Relaxed surfaces of CaHfO3 (Pnma)

Miller indices refer to the conventional cell with roughly a = 5.7 Å, b = 8.0 Å, c = 5.5 Å. A slab's termination, or an adsorbate's site, needn't be the most stable one. Unless it was free, the lattice is the bulk crystal's, which may come from another functional.

A (010) slab (8 Ca, 8 Hf and 24 O atoms), relaxed in r2SCAN+rVV10:
40
Lattice="5.5385 0 0 0 5.7215 0 0 0 30.9099" pbc="T T F"
O 4.871 5.571 7.493
Ca 2.794 0.262 7.697
O 1.37 1.574 8.927
O 1.788 4.543 9.009
Hf 0.023 5.643 9.284
Hf 2.707 2.875 9.681
O 3.979 1.246 9.825
O 4.376 4.076 10.023
Ca 2.887 5.492 11.427
O 0.608 0.234 11.457
Ca 5.398 2.532 11.459
O 2.117 3.064 11.514
O 3.893 1.185 12.983
O 4.428 4.016 13.024
Hf 0.031 5.718 13.396
Hf 2.786 2.869 13.54
O 1.127 1.688 13.939
O 1.666 4.559 13.922
Ca 0.084 3.152 15.448
O 4.945 5.501 15.434
Ca 2.685 0.291 15.462
O 3.363 2.64 15.476
O 1.103 1.698 16.988
O 1.642 4.549 16.971
Hf 5.522 0.009 17.37
Hf 2.738 2.857 17.514
O 3.879 1.155 17.886
O 4.415 4.046 17.927
O 0.652 0.203 19.396
Ca 5.42 2.632 19.483
O 2.161 3.095 19.453
Ca 2.91 5.392 19.451
O 3.931 1.215 20.886
O 4.329 4.107 21.085
Hf 0.062 0.015 21.229
Hf 2.746 2.782 21.626
O 0.981 1.682 21.901
O 1.399 4.435 21.983
Ca 5.514 3.123 23.213
O 3.437 2.71 23.417

A (010) slab (12 Ca, 12 Hf and 36 O atoms), relaxed in r2SCAN+rVV10 with the first 26 atoms held:
60
Lattice="5.5385 0 0 0 5.7215 0 0 0 37.3094" pbc="T T F"
O 1.097 1.712 13.909
O 1.672 4.573 13.909
Ca 2.696 0.292 15.455
O 3.35 2.639 15.455
Ca 0.073 3.153 15.455
O 4.957 5.5 15.455
O 1.097 1.712 17
O 1.672 4.573 17
Hf 0 0 17.441
Hf 2.769 2.861 17.441
O 3.866 1.149 17.882
O 4.442 4.01 17.882
O 0.581 0.222 19.427
Ca 5.465 2.569 19.427
O 2.188 3.083 19.427
Ca 2.842 5.429 19.427
O 3.866 1.149 20.973
O 4.442 4.01 20.973
Hf 0 0 21.414
Hf 2.769 2.861 21.414
O 1.097 1.712 21.854
O 1.672 4.573 21.854
Ca 2.696 0.292 23.4
O 3.35 2.639 23.4
Ca 0.073 3.153 23.4
O 4.957 5.5 23.4
O 3.282 2.585 7.526
O 5.026 5.445 7.526
Ca 2.906 0.347 7.697
Ca 5.402 3.208 7.697
O 1.04 1.762 9.07
O 1.73 4.623 9.07
Hf 0.021 0.016 9.463
Hf 2.748 2.877 9.463
O 3.815 1.087 9.875
O 4.493 3.947 9.875
O 0.573 0.222 11.484
Ca 5.475 2.565 11.493
O 2.196 3.083 11.484
Ca 2.833 5.425 11.493
O 3.866 1.149 13.024
O 4.442 4.01 13.024
Hf 2.77 2.859 13.467
Hf 0 5.72 13.467
O 1.128 1.682 24.913
O 1.642 4.543 24.913
Hf 5.536 0.013 25.372
Hf 2.771 2.874 25.372
O 3.884 1.169 25.848
O 4.423 4.03 25.848
O 0.603 0.196 27.371
O 2.167 3.057 27.371
Ca 5.394 2.623 27.499
Ca 2.914 5.483 27.499
O 3.976 1.297 28.938
O 4.332 4.157 28.938
Hf 2.652 2.856 29.269
Hf 0.117 5.717 29.269
O 1.092 1.723 29.709
O 1.677 4.583 29.709

A (101) slab (20 Ca, 20 Hf and 60 O atoms), relaxed in r2SCAN+rVV10 with the first 40 atoms held:
100
Lattice="7.945 0 0 0 7.9631 0 0 0 33.755" pbc="T T F"
O 1.986 3.348 13.163
O 4.413 1.605 13.332
O 7.504 1.605 13.332
O 5.959 7.011 13.472
Hf 0 3.593 13.735
Hf 3.972 3.593 13.735
Hf 0 7.575 13.735
Hf 3.972 7.575 13.735
O 1.986 0.175 13.998
O 0.441 5.582 14.137
O 3.532 5.582 14.137
O 5.959 3.838 14.307
Ca 5.959 1.697 15.469
Ca 5.959 5.78 15.574
O 0.441 3.126 15.714
O 3.532 3.126 15.714
O 4.413 7.913 15.736
O 7.504 7.913 15.736
Ca 1.986 5.259 15.875
Ca 1.986 1.379 15.98
O 1.986 7.201 17.143
O 4.413 5.457 17.312
O 7.504 5.457 17.312
O 5.959 2.9 17.451
Hf 0 3.464 17.714
Hf 3.972 3.464 17.714
Hf 0 7.445 17.714
Hf 3.972 7.445 17.714
O 1.986 4.027 17.978
O 0.441 1.471 18.117
O 3.532 1.471 18.117
O 5.959 7.69 18.286
Ca 5.959 5.549 19.448
Ca 5.959 1.669 19.554
O 4.413 3.802 19.715
O 7.504 3.802 19.715
O 0.441 6.978 19.693
O 3.532 6.978 19.693
Ca 1.986 1.148 19.855
Ca 1.986 5.231 19.96
Ca 5.959 1.765 7.742
O 4.456 0.118 7.764
O 7.461 0.118 7.764
O 0.448 3.465 7.785
O 3.524 3.465 7.785
Ca 5.959 6.355 7.795
Ca 1.986 5.255 8.001
Ca 1.986 1.744 8.06
O 1.986 7.388 9.06
O 4.436 5.709 9.37
O 7.481 5.709 9.37
O 5.959 3.106 9.536
Hf 3.987 3.71 9.744
Hf 7.931 3.71 9.744
Hf 0.044 7.704 9.709
Hf 3.928 7.704 9.709
O 0.494 1.719 10.11
O 3.479 1.719 10.11
O 1.986 4.292 10.053
O 5.959 0.001 10.24
Ca 5.959 5.819 11.48
Ca 5.959 1.899 11.618
O 0.443 7.252 11.726
O 3.53 7.252 11.726
O 4.42 4.054 11.767
O 7.498 4.054 11.767
Ca 1.986 1.411 11.909
Ca 1.986 5.493 12.02
O 1.986 3.084 21.087
O 4.401 1.338 21.281
O 7.517 1.338 21.281
O 5.959 6.732 21.446
Hf 0.013 3.347 21.669
Hf 3.959 3.347 21.669
Hf 3.98 7.299 21.691
Hf 7.937 7.299 21.691
O 1.986 7.851 22.011
O 0.46 5.317 22.089
O 3.513 5.317 22.089
O 5.959 3.572 22.227
Ca 5.959 1.51 23.446
O 0.403 2.806 23.643
O 3.57 2.806 23.643
Ca 5.959 5.375 23.685
O 4.438 7.664 23.707
O 7.479 7.664 23.707
Ca 1.986 1.101 24.045
Ca 1.986 5.189 23.987
O 4.143 5.242 25.167
O 7.774 5.242 25.167
O 5.959 3.041 25.273
O 1.986 7.062 25.324
Hf 0.04 3.194 25.535
Hf 3.933 3.194 25.535
Hf 4.079 7.274 25.609
Hf 7.839 7.274 25.609
O 1.986 3.636 25.88
O 0.292 1.252 25.966
O 3.68 1.252 25.966
O 5.959 7.22 26.269

A (001) slab (12 Ca, 12 Hf and 36 O atoms), relaxed in r2SCAN+rVV10 with the first 26 atoms held:
60
Lattice="5.7215 0 0 0 7.945 0 0 0 31.0601" pbc="T T F"
O 2.639 1.986 11.957
O 1.149 4.413 12.473
O 1.149 7.504 12.473
O 4.01 4.413 13.049
O 4.01 7.504 13.049
O 5.5 1.986 13.564
Hf 0 0 14.145
Hf 0 3.972 14.145
Ca 2.569 5.959 14.072
Ca 3.153 1.986 14.219
O 0.222 5.959 14.727
O 1.712 0.441 15.242
O 1.712 3.532 15.242
O 4.573 0.441 15.818
O 4.573 3.532 15.818
O 3.083 5.959 16.334
Ca 0.292 1.986 16.842
Hf 2.861 0 16.915
Hf 2.861 3.972 16.915
Ca 5.429 5.959 16.988
O 2.639 1.986 17.496
O 1.149 4.413 18.012
O 1.149 7.504 18.012
O 4.01 4.413 18.587
O 4.01 7.504 18.587
O 5.5 1.986 19.103
O 3.734 4.037 7.778
O 3.734 7.88 7.778
O 0.224 1.986 8.002
Ca 2.604 1.986 8.288
Ca 2.653 5.959 8.512
Hf 5.466 0.071 8.634
Hf 5.466 3.901 8.634
O 0.246 5.959 8.624
O 1.655 0.347 9.718
O 1.655 3.626 9.718
O 4.673 0.357 10.4
O 4.673 3.616 10.4
O 3.123 5.959 10.769
Ca 0.322 1.986 11.335
Hf 2.826 0.003 11.351
Hf 2.826 3.97 11.351
Ca 5.413 5.959 11.476
Ca 2.552 5.959 19.584
Hf 5.687 0.003 19.709
Ca 3.183 1.986 19.725
Hf 5.687 3.97 19.709
O 0.263 5.959 20.291
O 1.812 0.357 20.66
O 1.812 3.616 20.66
O 4.515 0.347 21.342
O 4.515 3.626 21.342
Hf 2.605 0.071 22.426
Hf 2.605 3.901 22.426
O 3.106 5.959 22.436
Ca 5.514 5.959 22.548
Ca 5.465 1.986 22.772
O 3.085 1.986 23.058
O 0.874 4.037 23.282
O 0.874 7.88 23.282
